Relaxed structures: amorphous SiO2/HfO2 with an oxide layer of 50% Ac and 50% Pm

Each slab has the added oxide between SiO2 below and HfO2 above. Learned potentials melted, quenched and relaxed it. DFT then relaxed only its middle, for up to 12 steps.

A slab (Ac4Hf24O108Pm4Si24), relaxed in r2SCAN:
164
Lattice="10.5 0 0 0 10.5 0 0 0 30" pbc="T T F"
O 7.487 4.775 5.395
O 4.785 4.361 5.504
O 6.222 2.207 5.667
O 9.976 4.324 5.828
O 2.153 3.563 5.864
O 9.567 6.902 5.86
Si 6.265 3.812 5.953
O 1.538 8.068 6.08
O 0.274 1.742 6.154
Si 8.825 5.439 6.158
O 9.984 9.557 6.249
O 6.051 10.086 6.227
O 8.296 1.01 6.321
Si 0.625 3.317 6.398
Si 3.409 4.463 6.387
O 2.889 5.972 6.409
O 4.306 8.141 6.484
Si 10.488 8.053 6.598
Si 9.77 0.587 6.742
Si 6.728 1.001 6.651
Si 2.859 7.511 6.849
Si 5.507 8.925 7.23
O 6.395 3.799 7.574
O 8.242 5.737 7.644
O 6.797 7.999 7.668
O 3.838 4.085 7.921
O 0.604 3.731 7.953
O 0.049 7.833 8.25
O 9.853 0.628 8.349
O 6.477 1.127 8.279
O 2.609 7.785 8.432
Si 7.15 6.618 8.461
O 4.895 9.647 8.549
Si 5.287 4.387 8.583
O 5.663 5.964 8.649
Si 5.342 0.51 9.27
Si 1.261 8.118 9.302
O 4.075 1.505 9.526
Si 0.967 3.178 9.465
Si 10.368 0.222 9.834
O 0.982 1.609 9.822
O 1.192 9.66 9.823
O 7.754 6.995 9.929
O 2.446 3.665 9.969
O 9.195 9.333 9.975
O 5.164 3.816 10.079
O 10.345 3.988 10.319
Si 3.814 2.921 10.397
O 1.202 7.156 10.607
O 5.737 0.067 10.788
Si 8.506 8.19 10.789
O 9.594 0.848 11.219
O 7.275 8.648 11.801
O 3.823 2.531 11.921
Si 10.094 4.105 11.897
O 9.427 7.379 11.881
Pm 3.332 0.422 12.109
Si 0.517 6.968 12.084
O 8.503 4.208 12.2
Si 6.301 9.885 12.183
O 0.476 5.357 12.48
O 1.206 0.152 12.591
Si 10.425 1.103 12.59
O 0.101 2.754 12.684
O 4.934 9.202 12.856
Ac 6.872 5.989 12.977
O 6.792 0.556 13.09
O 1.286 7.677 13.286
Pm 7.935 2.385 13.516
O 4.553 6.657 13.682
O 9.631 0.79 13.964
O 3.159 1.08 14.177
Si 4.847 8.167 14.241
O 6.4 3.896 14.347
O 8.531 5.905 14.652
O 6.41 8.081 14.713
Ac 2.382 5.997 14.888
Ac 1.128 9.91 15.059
O 3.624 8.604 15.188
Si 3.434 1.877 15.53
O 8.99 3.233 15.508
O 3.515 3.536 15.497
Si 9.201 4.878 15.707
O 0.292 5.062 15.913
O 10.222 8.254 15.875
O 4.964 1.6 16.137
Hf 5.566 3.584 16.085
Pm 8.196 7.88 16.233
O 2.479 1.149 16.618
O 7.651 0.08 17.019
O 10.41 0.644 17.126
Hf 8.774 1.828 17.091
O 5.545 5.349 17.059
O 8.519 5.52 17.099
O 7.136 3.038 17.285
O 2.644 6.065 17.29
Ac 4.117 10.445 17.946
Pm 0.519 5.244 18.218
O 9.453 3.336 18.428
Hf 3.975 5.257 18.53
O 5.885 8.626 18.518
O 5.167 3.518 18.638
Hf 7.222 4.718 18.593
O 9.169 8.771 18.682
O 1.944 9.344 18.673
O 2.322 3.981 18.763
Hf 7.391 9.971 18.906
Hf 0.181 10.302 18.883
O 8.803 0.92 19.296
O 6.066 0.78 19.504
O 5.894 5.913 19.578
O 8.58 5.93 19.632
O 3.585 6.787 19.835
O 3.6 1.455 19.858
O 0.651 6.813 19.879
O 0.652 1.417 20.007
Hf 5.368 2.473 20.266
Hf 9.369 2.609 20.284
Hf 2.191 2.765 20.301
Hf 9.306 7.571 20.333
Hf 5.468 7.725 20.272
Hf 2.148 8.12 20.278
O 7.394 3.44 20.442
O 7.395 8.746 20.728
O 0.371 3.878 20.799
O 3.951 9.086 20.788
O 0.318 9.174 20.809
O 3.886 3.873 20.884
O 2.138 2.628 22.431
O 5.641 2.625 22.43
O 9.135 2.627 22.429
O 2.143 7.878 22.436
O 5.636 7.877 22.429
O 9.137 7.876 22.432
O 2.139 5.156 22.626
O 5.638 5.154 22.624
O 9.139 5.155 22.626
O 2.138 10.406 22.628
O 5.636 10.405 22.628
O 9.138 10.403 22.626
Hf 0.388 4.043 22.913
Hf 3.888 4.042 22.912
Hf 7.387 4.042 22.913
Hf 0.388 9.293 22.916
Hf 3.887 9.291 22.917
Hf 7.386 9.292 22.914
Hf 2.138 1.379 24.016
Hf 5.637 1.379 24.017
Hf 9.137 1.38 24.014
Hf 2.14 6.627 24.018
Hf 5.638 6.628 24.014
Hf 9.138 6.628 24.017
O 0.387 0.234 24.441
O 3.886 0.232 24.443
O 7.388 0.233 24.439
O 0.385 2.675 24.387
O 3.889 2.674 24.388
O 7.388 2.676 24.39
O 0.389 5.482 24.44
O 3.889 5.481 24.439
O 7.388 5.483 24.438
O 0.387 7.924 24.392
O 3.891 7.923 24.394
O 7.385 7.925 24.388

A slab (Ac4Hf24O108Pm4Si24), relaxed in r2SCAN:
164
Lattice="10.5 0 0 0 10.5 0 0 0 30" pbc="T T F"
O 8.751 1.072 5.386
O 0.899 1.515 5.503
O 9.747 3.645 5.594
O 7.981 8.925 5.664
O 6.188 0.344 5.864
O 3.649 1.097 5.918
O 9.071 6.394 5.87
Si 9.928 2.061 5.974
Si 7.746 10.481 6.104
O 7.373 4.471 6.243
Si 8.949 4.845 6.375
Si 2.13 1.106 6.502
Si 8.864 7.868 6.545
O 10.311 8.581 6.624
Si 5.07 1.144 6.716
O 5.533 2.681 6.883
O 1.906 10.106 7.078
Si 6.373 3.944 7.393
O 9.815 1.931 7.603
O 2.064 2.247 7.635
O 8.029 0.079 7.709
O 5.334 5.141 7.734
Si 0.784 9.171 7.761
O 9.45 4.824 7.932
O 8.181 7.773 8.03
O 4.922 0.519 8.217
O 1.421 7.861 8.447
Si 9.256 0.728 8.542
O 7.304 3.575 8.687
O 10.433 10.126 8.774
O 3.167 4.187 8.883
Si 4.35 5.271 9.003
Si 2.384 2.801 9.098
O 3.718 6.763 9.082
Si 8.392 4.688 9.209
O 5.837 7.961 9.322
Si 7.416 7.687 9.433
Si 4.327 0.392 9.688
O 3.604 9.432 9.672
O 1.034 5.58 9.769
O 7.678 6.08 9.806
Si 0.824 7.178 9.814
O 3.305 1.647 9.882
Si 4.325 7.997 9.909
O 8.953 1.131 10.021
O 1.097 3.005 10.035
O 9.826 7.537 10.235
O 5.136 4.99 10.428
O 9.332 4.279 10.466
Si 0.449 4.35 10.605
O 7.673 8.857 10.581
O 5.556 0.25 10.755
O 1.676 7.814 11.027
Pm 9.91 9.852 11.231
O 4.154 7.697 11.501
Si 6.747 9.947 11.529
O 7.244 4.101 11.9
Si 5.8 4.808 11.939
O 7.853 0.383 12.171
O 0.536 4.546 12.241
O 2.769 5.608 12.156
Si 2.719 7.244 12.15
Pm 8.669 6.265 12.294
O 0.366 0.998 12.411
O 6.264 6.395 12.498
O 6.109 9.044 12.707
O 2.372 2.831 12.921
O 9.367 8.399 12.92
Pm 8.678 2.425 13.037
O 4.858 4.138 13.042
Si 2.049 4.445 13.05
Si 1.297 1.681 13.546
O 2.204 7.893 13.478
Si 5.979 7.661 13.568
O 8.695 4.956 14.083
O 0.181 2.595 14.335
O 2.159 0.669 14.459
O 7.341 7.631 14.519
O 8.532 0.627 14.635
O 2.2 4.777 14.621
O 4.758 7.68 14.577
Hf 8.74 9.149 14.665
O 7.55 2.974 15.133
Ac 4.465 3.442 15.209
Pm 2.116 9.051 15.252
Si 7.794 4.612 15.423
O 10.368 8.624 15.645
O 6.272 5.163 15.709
Ac 0.51 3.982 16.239
Hf 7.762 1.192 16.395
O 8.811 5.066 16.611
O 7.748 9.567 16.578
O 5.873 1.916 16.877
O 2.587 2.695 16.905
Ac 5.636 7.37 16.865
O 9.374 2.142 17.081
O 3.203 8.077 17.071
Ac 9.405 7.514 17.697
O 0.832 5.825 18.293
O 4.099 5.892 18.393
O 4.081 0.572 18.528
O 7.381 6.523 18.512
O 0.646 0.669 18.576
Hf 2.414 1.818 18.631
O 7.621 1.098 18.721
Hf 2.45 7.164 18.652
O 0.884 8.477 18.664
Hf 5.64 2.011 18.856
Hf 9.598 2.053 19.034
O 0.925 3.133 19.259
O 6.2 3.855 19.421
O 3.844 2.986 19.512
O 5.945 9.02 19.567
O 9.077 3.846 19.713
O 9.142 8.995 19.728
Hf 7.576 5.293 19.975
Hf 0.452 4.92 20.075
Hf 4.33 4.867 20.055
O 2.935 8.419 20.134
Hf 0.577 9.834 20.065
Hf 7.543 10.041 20.114
Hf 4.206 9.889 20.171
O 2.376 5.723 20.493
O 2.35 0.598 20.57
O 9.454 0.814 20.642
O 5.829 0.899 20.626
O 9.429 6.176 20.585
O 5.825 6.069 20.703
O 7.628 4.835 22.249
O 0.627 10.09 22.248
O 4.128 10.085 22.246
O 7.632 10.084 22.247
O 0.635 4.841 22.254
O 4.127 4.833 22.251
O 0.63 2.118 22.44
O 4.13 2.111 22.443
O 7.631 2.111 22.442
O 0.631 7.367 22.442
O 4.13 7.36 22.445
O 7.631 7.361 22.443
Hf 2.378 1 22.729
Hf 5.879 0.998 22.73
Hf 9.382 0.999 22.732
Hf 2.38 6.248 22.737
Hf 5.88 6.247 22.734
Hf 9.382 6.25 22.733
Hf 0.631 3.584 23.834
Hf 4.129 3.583 23.834
Hf 7.631 3.582 23.832
Hf 0.631 8.836 23.833
Hf 4.131 8.834 23.831
Hf 7.632 8.834 23.832
O 2.38 4.877 24.213
O 5.878 4.876 24.207
O 9.377 4.876 24.204
O 2.378 10.129 24.201
O 5.88 10.126 24.203
O 9.378 10.127 24.207
O 2.378 2.434 24.258
O 5.88 2.434 24.257
O 9.382 2.435 24.26
O 2.38 7.688 24.261
O 5.881 7.685 24.257
O 9.382 7.685 24.26

A slab (Ac4Hf24O108Pm4Si24), relaxed in r2SCAN:
164
Lattice="10.5 0 0 0 10.5 0 0 0 30" pbc="T T F"
O 8.5 3.417 5.009
O 6.526 1.433 5.527
Si 7.221 2.867 5.929
O 3.839 0.305 6.097
O 5.876 3.805 6.142
Si 9.366 3.855 6.399
Si 5.399 0.698 6.494
O 0.466 3.497 6.619
O 9.153 5.465 6.551
O 6.089 9.77 6.761
O 1.533 9.385 6.948
Si 2.679 0.043 7.245
O 3.312 3.668 7.242
O 8.234 2.994 7.281
O 7.688 7.738 7.339
O 1.906 1.447 7.477
Si 1.785 3.06 7.544
Si 4.943 3.433 7.452
O 5.182 1.82 7.684
Si 8.811 6.591 7.672
O 10.291 7.312 7.864
Si 6.584 8.789 7.929
Si 1.046 8.331 8.127
O 5.672 4.279 8.632
O 2.461 7.602 8.57
O 5.242 8.067 8.551
O 3.459 9.999 8.591
O 8.081 5.749 8.869
O 1.367 3.552 9.04
O 7.314 9.8 8.978
Si 3.756 8.474 9.123
O 0.505 9.265 9.341
Si 6.916 4.839 9.506
O 7.719 3.574 10.105
Si 1.778 3.796 10.612
O 6.179 5.761 10.622
Si 7.657 9.842 10.557
O 7.648 0.924 10.671
O 3.566 8.364 10.729
Si 0.073 9.688 10.829
O 9.063 9.133 10.923
O 3.277 3.214 11
O 1.695 5.348 11.091
Si 7.439 2.413 11.162
O 10.471 0.724 11.317
O 0.531 3.155 11.411
O 5.906 2.533 11.627
O 6.676 9.117 11.61
O 1.101 8.968 11.848
Si 4.465 3.129 12.146
Si 2.677 8.503 12.098
Si 10.179 2.065 12.203
Si 6.115 5.665 12.231
O 8.582 2.48 12.325
O 4.916 4.655 12.634
O 7.64 5.276 12.671
Si 1.419 5.687 12.686
O 10.332 6.237 12.871
O 2.334 7.071 12.908
O 5.774 7.096 12.947
Si 6.8 8.411 13.085
O 3.386 9.37 13.189
O 4.116 2.21 13.39
O 8.288 7.722 13.385
Si 8.79 6.114 13.486
O 0.102 2.056 13.739
O 1.863 4.577 13.706
O 6.304 9.359 14.251
Pm 0.148 8.569 14.523
O 9.467 10.425 14.617
Ac 6.486 1.448 14.818
O 8.876 5.634 14.976
Ac 4.055 7.85 15.009
Si 10 1.366 15.113
Pm 3.151 3.181 15.19
O 5.41 3.359 15.766
O 8.772 2.144 15.873
O 1.921 8.734 15.942
O 0.807 1.435 16.033
O 3.457 5.523 15.97
O 5.82 7.228 16.395
O 9.885 8.086 16.506
O 6.716 0.397 16.914
O 3.353 1.449 16.977
O 1.682 3.897 16.962
Ac 9.729 4.75 17.023
Pm 5.654 5.096 17.227
Si 2.459 5.317 17.238
Pm 7.683 8.411 17.205
O 1.291 6.378 17.526
Hf 1.049 8.471 17.733
Hf 1.562 1.796 17.853
O 7.766 6.177 18.021
Hf 8.1 1.519 18.13
O 7.919 3.598 18.155
O 8.963 10.203 18.328
Ac 4.69 0.028 18.541
O 3.499 5.208 18.466
O 10.269 2.597 18.602
O 1.072 10.43 18.575
O 2.822 8.469 18.9
O 6.313 8.703 19.048
O 6.41 1.593 19.223
O 10.092 8.072 19.347
O 2.585 2.842 19.389
O 5.878 4.328 19.636
Hf 7.731 5.074 19.697
O 9.793 5.035 19.995
Hf 9.966 10.176 20.109
O 8.772 1.333 20.252
Hf 2.978 4.898 20.391
Hf 9.956 2.927 20.632
O 4.407 1.189 20.772
Hf 5.963 2.675 20.802
O 1.535 6.343 20.762
O 4.155 6.431 20.791
Hf 2.896 7.979 20.823
O 0.757 1.167 20.919
O 7.903 6.673 20.922
Hf 10.104 6.975 20.948
Hf 6.536 8.201 20.894
Hf 2.598 1.921 21.134
O 7.94 3.614 21.286
O 8.159 9.274 21.326
O 1.296 3.73 21.403
O 4.23 3.67 21.45
O 0.93 8.898 21.362
O 4.612 9.016 21.352
O 2.788 2.562 23.025
O 6.285 2.566 23.027
O 9.791 2.57 23.023
O 2.79 7.814 23.016
O 6.289 7.817 23.02
O 9.789 7.819 23.024
O 2.789 5.088 23.212
O 6.291 5.092 23.215
O 9.788 5.096 23.221
O 2.791 10.341 23.218
O 6.292 10.345 23.213
O 9.791 10.346 23.21
Hf 1.036 3.977 23.507
Hf 4.539 3.973 23.506
Hf 8.04 3.98 23.508
Hf 1.04 9.228 23.502
Hf 4.541 9.227 23.502
Hf 8.041 9.229 23.503
Hf 2.79 1.311 24.609
Hf 6.291 1.311 24.608
Hf 9.791 1.313 24.605
Hf 2.791 6.561 24.599
Hf 6.291 6.564 24.603
Hf 9.79 6.566 24.609
O 1.039 0.163 25.031
O 4.543 0.164 25.03
O 8.041 0.163 25.031
O 1.036 2.605 24.981
O 4.535 2.606 24.985
O 8.042 2.605 24.978
O 1.042 5.415 25.032
O 4.54 5.415 25.026
O 8.038 5.416 25.037
O 1.042 7.856 24.975
O 4.539 7.856 24.974
O 8.039 7.858 24.976

A slab (Ac4Hf24O108Pm4Si24), relaxed in r2SCAN:
164
Lattice="10.5 0 0 0 10.5 0 0 0 30" pbc="T T F"
O 1.021 2.878 5.514
O 8.848 3.365 5.494
O 9.662 0.844 5.644
O 8.934 8.699 5.641
O 3.728 3.622 5.679
O 1.872 5.429 5.7
O 8.555 5.945 5.723
O 5.6 1.878 5.982
Si 10.038 2.383 6.033
O 6.349 4.383 5.975
Si 2.183 3.877 6.109
Si 7.954 4.515 6.24
O 3.03 7.819 6.328
Si 5.149 3.364 6.427
Si 9.135 7.288 6.442
Si 8.817 10.15 6.376
O 4.617 9.996 6.496
O 7.244 10.468 6.492
O 0.26 7.228 6.62
Si 1.817 6.752 6.656
Si 5.798 0.552 6.872
Si 4.233 8.568 7.163
O 5.679 7.827 7.358
O 10.024 2.492 7.661
O 2.139 3.711 7.73
O 8.223 7.359 7.801
O 8.171 4.303 7.855
O 9.385 9.998 7.877
O 4.959 3.397 8.055
O 2.187 6.271 8.167
O 5.723 0.973 8.454
Si 6.803 7.678 8.527
Si 9.48 3.697 8.603
O 0.044 4.913 8.706
O 3.749 8.803 8.677
O 1.15 9.013 8.674
Si 1.66 4.864 8.762
Si 4.97 2.209 9.18
Si 10.202 9.527 9.158
O 6.488 6.417 9.477
O 6.991 9.005 9.486
O 3.387 2.09 9.569
Si 2.453 8.814 9.689
O 10.423 0.402 9.971
O 9.356 3.241 10.158
O 2.169 4.402 10.233
O 9.438 8.495 10.195
O 5.713 2.339 10.625
O 2.408 10.205 10.601
Si 2.636 2.924 10.749
O 2.189 7.623 10.705
Si 7.925 8.894 10.821
Si 7.107 6.174 10.945
O 8.64 5.582 10.967
Si 1.088 0.509 11.066
O 1.364 2.081 11.302
Si 9.201 4.119 11.54
O 6.122 5.124 11.648
O 7.34 7.629 11.647
O 8.236 10.13 11.799
O 3.622 2.963 12.004
Si 5.03 2.151 12.111
Ac 0.438 7.029 12.211
O 8.025 3.406 12.365
O 0.461 10.405 12.444
O 5.049 0.609 12.608
O 10.359 4.54 12.586
Si 6.714 4.219 12.882
Si 9.379 10.127 13.011
O 5.752 3.003 13.284
O 9.508 8.631 13.582
O 9.155 0.878 13.967
O 7.06 5.256 14.005
Si 4.608 0.262 14.182
O 3.332 1.226 14.433
Pm 1.081 1.611 14.536
O 0.913 6.575 14.486
O 4.366 9.221 14.554
O 1.866 3.852 14.9
Hf 0.043 4.755 15.045
O 5.699 0.867 15.297
O 4.932 4.559 15.655
Pm 8.005 1.428 15.845
O 8.869 5.772 15.755
O 0.577 10.248 15.805
O 10.041 2.893 15.862
Hf 6.833 5.294 15.98
Ac 3.06 5.976 16.081
Ac 9.886 8.011 16.099
Pm 4.207 2.487 16.272
O 7.524 9.681 16.395
O 1.964 1.805 16.69
O 6.074 6.955 16.674
Pm 5.096 9.02 16.685
O 7.157 3.419 16.84
O 0.826 5.242 16.854
Hf 0.965 3.335 17.611
O 1.621 8.354 17.558
Hf 1.39 10.436 17.587
O 3.165 4.014 17.724
O 3.508 0.094 17.924
O 3.964 7.466 18.194
O 9.875 9.777 18.231
O 8.271 1.224 18.273
Hf 7.766 9.712 18.322
O 9.458 3.887 18.473
O 8.276 7.766 18.465
O 5.66 1.831 18.646
O 0.716 1.502 18.827
Hf 7.243 3.056 18.818
O 5.891 9.548 18.996
O 5.769 4.508 19.254
Hf 2.375 7.856 19.438
O 1.474 3.984 19.55
Hf 3.657 4.14 19.65
O 0.677 6.56 19.601
Hf 4.431 0.512 19.653
Ac 5.888 6.983 19.708
Hf 9.751 0.799 19.874
Hf 9.77 7.97 19.889
Hf 10.213 4.766 20.012
O 0.865 9.226 20.064
O 3.511 2.285 20.356
O 8.589 2.458 20.424
O 3.376 6.046 20.352
O 8.659 6.087 20.433
O 3.469 9.354 20.395
O 8.529 9.635 20.412
O 4.642 0.738 22.047
O 9.889 0.735 22.027
O 4.64 4.237 22.046
O 9.89 4.23 22.031
O 4.643 7.732 22.045
O 9.89 7.736 22.029
O 2.114 0.734 22.234
O 7.361 0.731 22.231
O 2.116 4.23 22.237
O 7.361 4.233 22.224
O 2.117 7.735 22.236
O 7.362 7.731 22.221
Hf 3.232 2.482 22.532
Hf 8.479 2.483 22.509
Hf 3.233 5.984 22.529
Hf 8.48 5.982 22.509
Hf 3.23 9.485 22.529
Hf 8.478 9.482 22.508
Hf 0.637 0.732 23.617
Hf 5.897 0.73 23.628
Hf 0.642 4.229 23.619
Hf 5.897 4.232 23.626
Hf 0.641 7.733 23.617
Hf 5.899 7.729 23.624
O 4.603 2.486 24.006
O 7.045 2.483 24.042
O 9.847 2.481 23.984
O 1.788 5.982 24.046
O 4.601 5.983 24.005
O 7.046 5.982 24.04
O 9.848 5.983 23.983
O 1.787 9.482 24.05
O 4.601 9.485 24
O 7.045 9.476 24.042
O 9.845 9.488 23.983
O 1.789 2.479 24.053

A slab (Ac4Hf24O108Pm4Si24), relaxed in r2SCAN:
164
Lattice="10.5 0 0 0 10.5 0 0 0 30" pbc="T T F"
O 0.058 4.29 5.312
O 0.013 8.662 5.304
O 9.067 2.102 5.421
O 8.322 10.027 5.383
O 1.52 6.485 5.555
O 8.272 7.332 5.578
O 2.578 8.879 5.644
O 6.614 1.457 5.702
O 2.605 4.09 5.677
O 8.034 4.657 5.774
Si 9.26 3.594 5.981
Si 1.286 8.006 6.032
Si 9.034 8.709 5.954
Si 8.101 0.973 6.057
Si 1.323 4.971 6.052
O 4.821 10.1 6.067
O 4.25 2.17 6.161
O 4.728 7.453 6.198
O 4.949 4.838 6.5
Si 3.943 8.838 6.494
Si 5.319 1.043 6.557
Si 3.852 3.66 6.59
Si 8.076 6.075 6.581
Si 5.199 6.271 7.204
O 6.773 6.34 7.465
O 9.481 3.463 7.598
O 1.049 8.034 7.645
O 9.126 8.83 7.578
O 8.233 0.871 7.68
O 1.112 4.947 7.68
O 9.29 6.03 7.663
O 5.707 0.946 8.148
O 3.523 3.583 8.15
O 3.565 8.89 8.073
Si 10.117 4.784 8.302
Si 10.39 8.672 8.581
O 4.507 6.543 8.652
Si 7.152 0.854 8.899
O 1.491 1.993 8.927
O 0.274 10.151 9.11
Si 3.798 7.85 9.292
Si 2.682 3.049 9.407
O 7.152 9.933 9.702
Si 0.746 0.955 9.91
O 9.797 4.784 9.853
O 10.306 7.739 9.915
O 7.488 2.008 9.973
O 2.401 7.449 9.978
O 1.83 4.113 10.287
O 3.923 2.685 10.454
O 4.644 8.502 10.492
O 10.043 1.712 10.641
O 5.933 4.704 10.916
Si 1.093 7.538 10.887
O 1.849 0.553 11.035
Si 8.543 1.765 11.216
Si 7.37 9.466 11.264
Si 4.74 3.746 11.381
Ac 8.177 5.491 11.422
O 7.841 7.977 11.446
Si 1.949 4.809 11.725
O 8.224 0.267 11.843
O 1.056 6.176 11.757
O 3.582 4.958 11.888
O 1.123 8.708 12.006
Si 4.698 8.736 12.102
O 6.001 9.74 12.229
Si 1.897 10.13 12.345
O 8.226 2.8 12.373
O 3.434 9.633 12.649
O 5.147 3.238 12.869
O 4.777 7.367 12.917
O 1.433 4.041 13.029
Hf 5.13 5.431 13.465
O 1.249 0.159 13.696
Pm 6.664 1.371 13.688
O 7.08 5.53 13.791
O 9.771 4.212 14.479
Si 0.891 4.378 14.543
O 8.273 0.107 14.623
Ac 1.765 8.476 15.045
O 4.396 5.247 15.153
O 1.22 5.858 15.159
Ac 10.162 1.409 15.309
O 7.225 2.935 15.462
O 1.527 3.207 15.475
Hf 8.066 4.908 15.513
O 5.635 0.526 15.606
O 9.061 6.853 15.807
O 3.97 8.221 15.833
Pm 8.172 9.097 16.25
O 10.381 9.748 16.372
O 2.536 10.367 16.625
Hf 4.494 9.858 16.837
Hf 0.116 6.174 16.94
Hf 6.491 1.876 17.053
O 9.268 4.501 17.115
O 6.891 5.547 17.119
Pm 4.771 6.396 17.061
O 7.899 0.6 17.431
O 1.223 7.821 17.398
Pm 2.53 2.867 17.461
O 6.106 8.6 17.546
O 0.645 1.425 17.801
O 4.63 1.349 17.923
O 1.318 4.831 18.023
O 4.159 4.392 18.076
Hf 1.184 9.925 18.114
O 7.392 3.012 18.38
Hf 7.964 4.883 18.774
O 9.627 6.419 18.827
O 4.032 9.407 18.803
O 9.97 9.517 19.263
Ac 9.199 1.561 19.369
O 4.798 6.678 19.487
Hf 5.754 8.466 19.586
O 7.537 7.612 19.704
O 9.534 3.982 19.837
Hf 0.562 5.248 19.817
O 2.067 0.328 19.97
Hf 4.159 0.667 19.964
Hf 4.437 4.63 19.996
O 4.177 2.644 20.275
Hf 9.37 7.965 20.296
O 6.095 10.475 20.281
O 6.596 4.383 20.358
O 2.385 4.606 20.611
O 0.806 7.156 20.628
O 8.395 1.378 21.599
O 0.54 1.859 21.718
O 3.711 9.91 21.73
O 0.262 5.088 21.938
O 8.505 6.189 21.923
O 5.088 5.403 22.039
O 8.677 9.02 21.979
O 5.992 8.777 22.12
Hf 1.881 0.226 22.32
Hf 1.596 3.572 22.285
Hf 6.58 3.884 22.305
Hf 7.022 0.123 22.388
O 5.885 1.962 22.46
Hf 1.488 6.833 22.542
O 1.03 8.802 22.656
O 2.908 2.122 22.812
Hf 7.159 7.306 23.067
Hf 9.579 1.808 23.23
O 2.524 5.028 23.291
O 8.213 3.303 23.352
Hf 9.368 5.116 23.448
Hf 4.367 8.943 23.523
O 3.071 7.356 23.749
Hf 9.752 9.086 23.689
O 0.4 0.358 23.841
O 7.09 5.379 23.754
O 8.402 0.264 23.896
Hf 4.494 1.713 23.893
O 0.176 3.496 23.873
Hf 4.378 5.616 23.854
O 10.451 6.776 23.933
O 5.686 0.023 24.014
O 3.173 0.005 24.053
O 5.456 7.329 24.287
O 4.825 3.663 24.368
O 8.218 8.064 24.46

A slab (Ac4Hf24O108Pm4Si24), relaxed in r2SCAN:
164
Lattice="10.5 0 0 0 10.5 0 0 0 29" pbc="T T F"
O 4.976 3.59 5.02
O 7.311 4.863 5.071
O 5.118 6.359 5.08
O 6.064 8.851 5.132
O 5.819 0.955 5.221
O 8.697 2.614 5.326
O 8.28 0.032 5.352
O 0.345 1.408 5.398
O 3.318 1.573 5.498
Si 5.746 4.946 5.536
O 3.46 8.271 5.735
Si 4.845 2.131 5.771
O 9.864 5.05 5.829
Si 5.002 7.804 5.809
Si 6.719 10.214 5.756
Si 9.296 1.217 5.902
Si 8.514 4.124 5.883
Si 1.825 1.175 6.076
O 1.703 10.051 6.081
O 1.164 7.209 6.287
Si 2.095 8.552 6.561
Si 0.31 5.913 6.861
O 5.679 4.941 7.169
O 5.481 2.404 7.282
O 1.847 2.175 7.364
O 7.958 3.794 7.38
O 5.318 7.782 7.409
O 6.62 9.999 7.394
O 9.252 0.925 7.531
O 1.253 4.799 7.593
Si 6.4 3.652 7.853
O 9.771 6.56 7.886
O 2.117 8.838 8.16
Si 1.799 3.466 8.342
Si 5.643 9.071 8.343
O 8.858 8.914 8.56
O 4.357 10.012 8.661
Si 9.029 0.013 8.827
O 3.088 3.79 9.249
Si 9.425 7.48 9.174
Si 2.861 9.76 9.266
O 0.689 2.877 9.42
O 6.522 3.598 9.418
O 2.384 0.79 9.503
O 10.397 0.234 9.674
O 7.871 0.665 9.761
O 6.229 8.646 9.777
Si 0.975 1.396 9.983
O 8.365 6.624 10.067
O 0.173 7.761 10.159
O 2.464 8.979 10.62
Si 3.507 4.231 10.789
O 4.001 5.737 10.809
Si 6.299 3.548 10.982
O 4.757 3.267 11.263
Si 1.18 8.286 11.321
Si 7.658 0.837 11.356
Si 6.059 8.77 11.405
O 0.936 1.499 11.612
O 6.952 4.883 11.639
Si 7.863 6.271 11.573
O 7.118 2.333 11.705
O 2.396 3.94 11.946
O 6.696 10.184 11.882
O 6.888 7.492 12.032
O 4.632 8.695 12.045
O 8.995 0.695 12.217
O 1.641 7.119 12.32
O 0.389 9.388 12.254
Si 0.048 0.44 12.51
O 8.963 5.989 12.694
Pm 3.985 6.743 12.757
O 3.04 1.003 13.443
Hf 1.934 2.62 13.403
O 0.323 3.694 13.937
O 5.232 5.085 13.943
Pm 0.424 5.794 13.858
O 0.357 0.986 13.97
Ac 7.443 4.069 14.41
O 2.768 6.085 14.804
O 3.171 3.162 15.02
Ac 3.736 0.598 15.476
O 6.541 1.927 15.515
Hf 4.132 4.778 15.529
O 9.123 5.452 15.546
O 4.634 8.155 15.475
O 2.04 9.207 15.497
O 8.818 8.057 15.832
Ac 10.396 10.101 15.859
Hf 2.878 7.641 16.234
O 6.092 4.974 16.382
Si 9.494 6.73 16.436
O 0.637 6.816 16.5
O 1.583 1.299 16.602
Ac 6.532 8.148 16.812
O 8.371 0.095 17.362
Hf 6.852 1.45 17.362
O 3.686 5.82 17.423
O 5.573 10.35 17.76
O 7.558 3.214 18.006
O 8.999 6.524 17.999
O 4.956 2.798 18.062
O 3.316 8.406 18.059
O 10.094 3.244 18.186
Hf 6.029 4.548 18.331
Hf 0.986 1.785 18.361
Pm 0.808 5.31 18.448
O 0.322 10.202 18.406
O 2.144 3.513 18.645
O 6.17 6.63 18.706
Hf 3.913 6.736 19.316
O 2.437 1.101 19.546
O 7.446 8.729 19.474
Hf 9.048 10.141 19.465
O 7.41 0.979 19.594
Hf 3.673 2.784 19.648
O 1.993 6.82 19.584
Hf 8.766 3.221 19.671
Hf 5.859 10.123 19.729
Hf 8.102 6.685 19.794
Pm 1.947 9.287 19.758
O 7.362 4.796 19.92
O 4.534 4.758 19.972
O 9.953 1.444 20.15
O 9.858 4.943 20.198
O 9.974 8.412 20.209
O 4.684 8.467 20.224
O 4.882 1.262 20.286
O 3.427 3.099 21.832
O 8.678 3.095 21.831
O 3.429 6.592 21.826
O 8.677 6.597 21.826
O 3.427 10.108 21.824
O 8.675 10.107 21.823
O 0.702 3.097 22.03
O 5.953 3.094 22.02
O 0.7 6.594 22.024
O 5.951 6.59 22.027
O 0.7 10.098 22.02
O 5.949 10.093 22.024
Hf 4.834 1.344 22.312
Hf 10.084 1.347 22.315
Hf 4.834 4.84 22.317
Hf 10.086 4.843 22.318
Hf 4.84 8.342 22.314
Hf 10.087 8.347 22.311
Hf 2.171 3.095 23.418
Hf 7.417 3.091 23.413
Hf 2.172 6.594 23.409
Hf 7.422 6.591 23.412
Hf 2.171 10.098 23.408
Hf 7.422 10.095 23.409
O 1.018 1.344 23.841
O 3.46 1.347 23.786
O 6.267 1.344 23.838
O 8.709 1.343 23.788
O 1.021 4.848 23.844
O 3.462 4.846 23.79
O 6.27 4.839 23.842
O 8.71 4.846 23.786
O 1.025 8.346 23.832
O 3.464 8.348 23.779
O 6.275 8.342 23.838
O 8.714 8.348 23.78
